Relaxed surfaces of Fe8NiCo7 (R3m)

Miller indices refer to the conventional cell with roughly a = 8.0 Å, c = 9.8 Å. A slab's termination, or an adsorbate's site, needn't be the most stable one. Unless it was free, the lattice is the bulk crystal's, which may come from another functional.

A (11-20) slab (21 Co, 24 Fe and 3 Ni atoms, net moment 109.2 μB), relaxed in r2SCAN with the first 16 atoms held:
48
Lattice="5.6666 0 0 0.0053 8.0119 0 0 0 24.176" pbc="T T F"
Fe 1.422 0.008 11.111
Fe 4.248 0.005 11.091
Co 2.833 2.007 11.092
Co 5.665 2.004 11.092
Fe 1.425 4.014 11.078
Fe 4.251 4.011 11.097
Co 2.836 6.013 11.096
Co 5.668 6.01 11.096
Co 5.662 0.002 13.098
Ni 1.425 1.994 13.098
Fe 4.234 1.995 13.098
Fe 0.021 3.98 13.098
Co 2.836 4.009 13.098
Fe 1.415 6.011 13.098
Fe 4.247 6.018 13.098
Co 2.846 8.001 13.098
Fe 4.25 0.001 7.092
Co 2.824 2.007 7.149
Fe 1.415 4.031 7.118
Fe 4.25 4.014 7.082
Fe 1.429 7.993 7.092
Co 0.009 2.005 7.16
Co 2.851 6.007 7.16
Co 5.648 6.011 7.169
Fe 1.416 2.006 9.079
Fe 4.242 2.014 9.073
Co 2.842 3.996 9.089
Co 5.665 4.01 9.093
Ni 1.428 6.002 9.099
Fe 4.235 6.002 9.089
Fe 0.021 7.987 9.088
Co 2.838 8.01 9.093
Fe 1.415 0.005 15.1
Fe 4.255 0.01 15.124
Co 2.837 2.005 15.099
Co 5.664 1.996 15.11
Fe 1.423 4.011 15.116
Fe 4.252 4.003 15.123
Co 2.851 6.013 15.074
Co 5.654 6.018 15.092
Co 2.837 0.016 17.036
Co 0.027 4.036 17.049
Co 2.822 3.997 17.047
Ni 1.436 6.019 17.015
Fe 1.428 2.013 17.08
Fe 4.243 2.026 17.094
Fe 4.221 5.994 17.064
Fe 0.049 7.967 17.199

A (01-12) slab (21 Co, 24 Fe and 3 Ni atoms, net moment 109.2 μB), relaxed in r2SCAN with the first 16 atoms held:
48
Lattice="5.6666 0 0 0 8.0156 0 0 0 24.1725" pbc="T T F"
Fe 1.412 0 11.087
Fe 4.245 0 11.095
Co 2.833 2.002 11.089
Co 5.665 2.002 11.087
Ni 1.425 4.008 11.076
Fe 4.234 4.008 11.077
Co 2.833 6.014 11.089
Co 5.665 6.014 11.087
Co 2.843 0 13.078
Co 5.665 0 13.09
Fe 1.425 1.987 13.097
Fe 4.251 2.007 13.093
Fe 0.021 4.008 13.062
Co 2.836 4.008 13.092
Fe 1.425 6.028 13.097
Fe 4.251 6.009 13.093
Ni 1.407 0 7.133
Fe 4.235 0 7.098
Co 0.018 2.002 7.148
Co 2.815 2 7.143
Fe 1.406 4.008 7.102
Fe 4.251 4.008 7.085
Co 0.018 6.013 7.148
Co 2.815 6.015 7.143
Fe 0.004 0 9.06
Co 2.846 0 9.096
Fe 1.424 2.021 9.088
Fe 4.246 2.01 9.064
Co 2.843 4.008 9.072
Co 5.662 4.008 9.087
Fe 1.424 5.995 9.088
Fe 4.246 6.005 9.064
Ni 1.4 0 15.11
Fe 4.254 0 15.094
Co 0.002 2.003 15.092
Co 2.84 2 15.087
Fe 1.416 4.008 15.097
Fe 4.252 4.008 15.109
Co 0.002 6.013 15.092
Co 2.84 6.015 15.087
Co 2.861 0 17.016
Co 0.015 4.008 17.029
Co 2.839 4.008 17.015
Fe 0.019 0 17.146
Fe 1.445 2.012 17.057
Fe 4.25 2.012 17.083
Fe 1.445 6.004 17.057
Fe 4.25 6.004 17.083

A (10-11) slab (14 Co, 16 Fe and 2 Ni atoms, net moment 73.6 μB), relaxed in r2SCAN with the first 16 atoms held:
32
Lattice="5.6666 0 0 -0.0027 5.6666 0 0 0 24.0646" pbc="T T F"
Fe 1.422 1.423 9.927
Fe 4.248 1.412 9.911
Fe 1.41 4.249 9.911
Fe 4.242 4.244 9.917
Co 2.841 2.842 11.319
Co 5.662 2.833 11.328
Co 2.831 5.664 11.328
Co 5.663 5.665 11.326
Ni 1.425 1.425 12.737
Fe 4.234 1.424 12.737
Fe 1.422 4.234 12.737
Fe 4.248 4.25 12.749
Fe 0.021 0.021 14.141
Co 2.836 0 14.162
Co -0.001 2.836 14.162
Co 2.833 2.835 14.164
Fe 4.254 1.416 7.109
Fe 4.241 4.243 7.148
Fe 1.414 4.254 7.109
Ni 1.408 1.409 7.171
Fe 5.662 5.664 8.448
Co 2.839 2.84 8.466
Co 5.656 2.843 8.463
Co 2.84 5.657 8.463
Fe 1.439 1.44 15.609
Fe 4.24 1.413 15.629
Fe 1.411 4.241 15.629
Fe 4.248 4.25 15.663
Co 0.075 0.075 16.915
Co 2.833 2.834 16.925
Co 5.661 2.777 16.927
Co 2.774 5.662 16.927

A (02-21) slab (28 Co, 32 Fe and 4 Ni atoms, net moment 146.5 μB), relaxed in r2SCAN with the first 24 atoms held:
64
Lattice="8.0119 0 0 4.0022 6.9406 0 0 0 26.4297" pbc="T T F"
Fe 3.998 2.31 11.164
Fe 8.004 2.313 11.159
Fe 6.002 5.778 11.159
Ni 10.02 5.788 11.166
Co 0.009 0.005 11.985
Co 6.004 3.468 11.978
Co 10.01 3.466 11.981
Co 8.003 6.94 11.981
Fe 6.014 1.141 12.789
Fe 1.991 1.15 12.795
Fe 3.993 4.64 12.789
Fe 7.999 4.621 12.815
Fe 4.029 2.327 13.627
Co 8.006 2.309 13.614
Co 5.999 5.782 13.614
Co 10.005 5.78 13.617
Ni 6.014 3.474 14.439
Fe 10.008 3.464 14.431
Fe 8 6.94 14.431
Fe 12.006 6.936 14.436
Co 1.998 1.154 15.25
Co 6.004 1.152 15.253
Co 3.997 4.626 15.253
Co 8.017 4.631 15.257
Co 3.895 0.03 7.245
Fe 0.144 0.083 7.159
Co 1.972 3.359 7.245
Co 6.04 3.489 7.179
Fe 5.995 1.159 7.935
Fe 3.999 4.614 7.935
Fe 8.017 4.631 7.943
Ni 1.987 1.148 8.038
Co 10.017 5.787 8.64
Co 4.023 2.324 8.681
Co 7.984 2.336 8.685
Co 6.012 5.749 8.685
Fe 4.007 0.01 9.526
Fe 2.01 3.466 9.526
Fe 5.995 3.464 9.509
Fe 12.01 6.939 9.509
Co 6.007 1.156 10.343
Co 4.003 4.627 10.343
Co 2 1.156 10.406
Fe 8.036 4.643 10.358
Fe 7.991 2.331 16.045
Fe 6.011 5.758 16.045
Fe 4.002 2.312 16.071
Fe 9.998 5.776 16.053
Fe 0.016 0.009 16.884
Co 5.996 3.464 16.878
Co 10.009 3.465 16.869
Co 8.002 6.94 16.869
Fe 6 1.157 17.813
Fe 3.999 4.619 17.813
Fe 7.997 4.62 17.805
Ni 2.002 1.157 17.909
Co 4.017 2.32 18.439
Co 7.988 2.329 18.413
Co 6.008 5.756 18.413
Co 10 5.777 18.424
Fe 6.004 3.469 19.226
Fe 10.005 3.47 19.187
Fe 8.004 6.934 19.187
Fe 12.003 6.934 19.195
